Relaxed surfaces of MgPt2Sn3 (Pn-3m)

Miller indices refer to the conventional cell with roughly a = 6.4 Å. A slab's termination, or an adsorbate's site, needn't be the most stable one. Unless it was free, the lattice is the bulk crystal's, which may come from another functional.

A (111) slab with O added as an adsorbate (6 Mg, 1 O, 12 Pt and 18 Sn atoms), relaxed in RPBE with the first 20 atoms held:
37
Lattice="9.1635 0 0 4.5817 7.9358 0 0 0 23.6724" pbc="T T F"
Sn 9.163 2.709 5.912
Sn 6.928 6.581 5.912
Sn 11.399 6.581 5.912
Mg 4.582 2.645 6.346
Pt 0 0 6.812
Pt 6.894 3.98 6.964
Pt 11.433 3.98 6.964
Pt 9.163 7.911 6.964
Sn 2.228 1.286 7.735
Sn 6.936 1.286 7.735
Sn 4.582 5.363 7.735
Mg 9.163 5.291 7.818
Mg 0 0 9.588
Sn 4.582 0.029 9.704
Sn 2.316 3.953 9.704
Sn 6.847 3.953 9.704
Pt 2.291 1.323 10.586
Pt 6.873 1.323 10.586
Pt 4.582 5.291 10.586
Pt 9.163 5.291 10.586
Sn 9.138 2.635 11.482
Sn 6.852 6.596 11.482
Sn 11.507 6.644 11.457
Mg 4.584 2.647 11.59
Sn 2.331 1.346 13.317
Sn 6.73 1.41 13.504
Sn 4.586 5.123 13.504
Mg 9.381 5.416 13.5
Pt 11.818 6.823 14.103
Pt 9.097 2.731 14.171
Pt 6.914 6.513 14.171
Pt 4.478 2.585 14.535
Sn 6.93 4.001 15.338
Mg 0.352 0.203 15.365
Sn 3.65 0.205 15.975
Sn 2.002 3.059 15.975
O 1.717 0.991 16.604

A (111) slab with O added as an adsorbate (6 Mg, 1 O, 12 Pt and 18 Sn atoms), relaxed in RPBE with the first 20 atoms held:
37
Lattice="9.1635 0 0 4.5817 7.9358 0 0 0 23.6724" pbc="T T F"
Sn 9.163 2.709 5.912
Sn 6.928 6.581 5.912
Sn 11.399 6.581 5.912
Mg 4.582 2.645 6.346
Pt 0 0 6.812
Pt 6.894 3.98 6.964
Pt 11.433 3.98 6.964
Pt 9.163 7.911 6.964
Sn 2.228 1.286 7.735
Sn 6.936 1.286 7.735
Sn 4.582 5.363 7.735
Mg 9.163 5.291 7.818
Mg 0 0 9.588
Sn 4.582 0.029 9.704
Sn 2.316 3.953 9.704
Sn 6.847 3.953 9.704
Pt 2.291 1.323 10.586
Pt 6.873 1.323 10.586
Pt 4.582 5.291 10.586
Pt 9.163 5.291 10.586
Sn 9.185 2.632 11.492
Sn 6.826 6.632 11.465
Sn 11.475 6.627 11.477
Mg 4.562 2.616 11.569
Sn 6.835 1.402 13.369
Sn 4.55 5.156 13.391
Mg 9.196 5.383 13.45
Sn 2.348 1.331 13.486
Pt 9.168 2.729 14.202
Pt 6.653 6.503 14.199
Pt 11.58 6.656 14.217
Pt 4.569 2.593 14.377
Mg 9.151 0.074 14.841
O 8.666 6.627 14.917
Sn 6.903 3.911 15.321
Sn 11.427 4.019 15.286
Sn 5.186 0.219 15.777

A (111) slab (6 Mg, 12 Pt and 18 Sn atoms), relaxed in RPBE with the first 20 atoms held:
36
Lattice="9.1635 0 0 4.5817 7.9358 0 0 0 23.6724" pbc="T T F"
Sn 9.163 2.709 5.912
Sn 6.928 6.581 5.912
Sn 11.399 6.581 5.912
Mg 4.582 2.645 6.346
Pt 0 0 6.812
Pt 6.894 3.98 6.964
Pt 11.433 3.98 6.964
Pt 9.163 7.911 6.964
Sn 2.228 1.286 7.735
Sn 6.936 1.286 7.735
Sn 4.582 5.363 7.735
Mg 9.163 5.291 7.818
Mg 0 0 9.588
Sn 4.582 0.029 9.704
Sn 2.316 3.953 9.704
Sn 6.847 3.953 9.704
Pt 2.291 1.323 10.586
Pt 6.873 1.323 10.586
Pt 4.582 5.291 10.586
Pt 9.163 5.291 10.586
Sn 9.164 2.62 11.489
Sn 6.85 6.626 11.489
Sn 11.477 6.626 11.489
Mg 4.582 2.645 11.586
Mg 9.164 5.291 13.343
Sn 2.354 1.359 13.442
Sn 6.81 1.359 13.441
Sn 4.582 5.218 13.441
Pt 9.164 2.67 14.22
Pt 6.894 6.601 14.22
Pt 11.433 6.601 14.221
Pt 4.583 2.646 14.361
Mg 0 0 14.821
Sn 6.934 4.004 15.262
Sn 11.394 4.004 15.261
Sn 9.164 7.866 15.261

A (111) slab with CO added as an adsorbate (1 C, 6 Mg, 1 O, 12 Pt and 18 Sn atoms), relaxed in RPBE with the first 20 atoms held:
38
Lattice="9.1635 0 0 4.5817 7.9358 0 0 0 23.6724" pbc="T T F"
Sn 9.163 2.709 5.912
Sn 6.928 6.581 5.912
Sn 11.399 6.581 5.912
Mg 4.582 2.645 6.346
Pt 0 0 6.812
Pt 6.894 3.98 6.964
Pt 11.433 3.98 6.964
Pt 9.163 7.911 6.964
Sn 2.228 1.286 7.735
Sn 6.936 1.286 7.735
Sn 4.582 5.363 7.735
Mg 9.163 5.291 7.818
Mg 0 0 9.588
Sn 4.582 0.029 9.704
Sn 2.316 3.953 9.704
Sn 6.847 3.953 9.704
Pt 2.291 1.323 10.586
Pt 6.873 1.323 10.586
Pt 4.582 5.291 10.586
Pt 9.163 5.291 10.586
Sn 9.168 2.636 11.464
Sn 11.465 6.614 11.464
Mg 4.57 2.652 11.567
Sn 6.856 6.623 11.634
Sn 6.803 1.362 13.345
Sn 2.351 1.373 13.438
Sn 4.568 5.213 13.438
Mg 9.097 5.329 13.392
Pt 9.162 2.681 14.179
Pt 11.422 6.595 14.179
Pt 4.577 2.648 14.349
Pt 6.798 6.656 14.521
Mg 9.047 0.067 14.81
Sn 4.759 0.034 15.326
Sn 6.932 3.797 15.326
Sn 11.379 4.011 15.265
C 6.562 6.791 16.418
O 6.454 6.853 17.578

A (111) slab with CO added as an adsorbate (1 C, 6 Mg, 1 O, 12 Pt and 18 Sn atoms), relaxed in RPBE with the first 20 atoms held:
38
Lattice="9.1635 0 0 4.5817 7.9358 0 0 0 23.6724" pbc="T T F"
Sn 9.163 2.709 5.912
Sn 6.928 6.581 5.912
Sn 11.399 6.581 5.912
Mg 4.582 2.645 6.346
Pt 0 0 6.812
Pt 6.894 3.98 6.964
Pt 11.433 3.98 6.964
Pt 9.163 7.911 6.964
Sn 2.228 1.286 7.735
Sn 6.936 1.286 7.735
Sn 4.582 5.363 7.735
Mg 9.163 5.291 7.818
Mg 0 0 9.588
Sn 4.582 0.029 9.704
Sn 2.316 3.953 9.704
Sn 6.847 3.953 9.704
Pt 2.291 1.323 10.586
Pt 6.873 1.323 10.586
Pt 4.582 5.291 10.586
Pt 9.163 5.291 10.586
Sn 9.163 2.622 11.491
Sn 6.852 6.625 11.491
Sn 11.475 6.625 11.492
Mg 4.582 2.646 11.599
Mg 9.163 5.292 13.337
Sn 6.827 1.35 13.449
Sn 2.336 1.35 13.449
Sn 4.581 5.241 13.45
Pt 9.163 2.68 14.223
Pt 6.901 6.599 14.223
Pt 11.425 6.598 14.224
Pt 4.582 2.647 14.366
Mg 0.001 0.003 14.952
Sn 6.933 4.005 15.244
Sn 11.393 4.004 15.245
Sn 9.162 7.868 15.245
C 13.672 7.916 17.248
O 13.616 7.898 18.39
